Relaxed structures from a DFT study of the reaction HI* → H* + I* on Mo(110) precovered with 10.7 O per nm²

They can include metastable forms and reference structures, such as a clean host or a free molecule. Learned potentials proposed many of the starting structures, and made any amorphous part.

A slab (Mo64O12), relaxed in rev-vdW-DF2 with the first 32 atoms held:
76
Lattice="10.9074 0 0 -3.6358 10.2836 0 0 0 22.5" pbc="T T F"
Mo 0 0 6
Mo 2.727 0 6
Mo 5.454 0 6
Mo 8.181 0 6
Mo -0.909 2.571 6
Mo 1.818 2.571 6
Mo 4.545 2.571 6
Mo 7.272 2.571 6
Mo -1.818 5.142 6
Mo 0.909 5.142 6
Mo 3.636 5.142 6
Mo 6.363 5.142 6
Mo -2.727 7.713 6
Mo 0 7.713 6
Mo 2.727 7.713 6
Mo 5.454 7.713 6
Mo 0.909 1.285 8.226
Mo 3.636 1.285 8.226
Mo 6.363 1.285 8.226
Mo 9.089 1.285 8.226
Mo 0 3.856 8.226
Mo 2.727 3.856 8.226
Mo 5.454 3.856 8.226
Mo 8.181 3.856 8.226
Mo -0.909 6.427 8.226
Mo 1.818 6.427 8.226
Mo 4.545 6.427 8.226
Mo 7.272 6.427 8.226
Mo -1.818 8.998 8.226
Mo 0.909 8.998 8.226
Mo 3.636 8.998 8.226
Mo 6.363 8.998 8.226
Mo 0 7.717 10.438
Mo 2.748 7.71 10.431
Mo 5.483 7.684 10.41
Mo -0.875 2.548 10.495
Mo 1.854 2.549 10.488
Mo 4.566 2.559 10.476
Mo 7.273 2.563 10.484
Mo -1.806 5.136 10.477
Mo 0.93 5.14 10.486
Mo 3.656 5.141 10.481
Mo 6.37 5.139 10.465
Mo 8.174 7.703 10.452
Mo -3.612 10.249 10.486
Mo -0.892 10.238 10.464
Mo 1.817 10.276 10.5
Mo 4.533 10.272 10.461
Mo 9.174 1.302 12.645
Mo -0.932 6.38 12.637
Mo 3.734 8.913 12.557
Mo 1.103 1.273 12.749
Mo 3.754 1.297 12.697
Mo 0.079 3.773 12.736
Mo 2.8 3.777 12.731
Mo 5.542 3.81 12.704
Mo 8.262 3.866 12.728
Mo 1.75 6.379 12.655
Mo 4.472 6.405 12.671
Mo 7.199 6.414 12.726
Mo 0.999 8.926 12.668
Mo 6.384 9.023 12.658
Mo -1.729 8.841 12.769
Mo 6.621 1.288 12.883
O 10.54 0.357 13.813
O 2.445 9.887 13.807
O -0.409 9.952 13.817
O 4.146 2.824 13.907
O 6.868 2.907 13.948
O 9.545 2.873 13.9
O 0.362 5.478 13.862
O 3.08 5.487 13.856
O 5.779 5.502 13.887
O 8.591 5.521 13.878
O 7.702 8.08 13.869
O 1.394 2.864 13.95
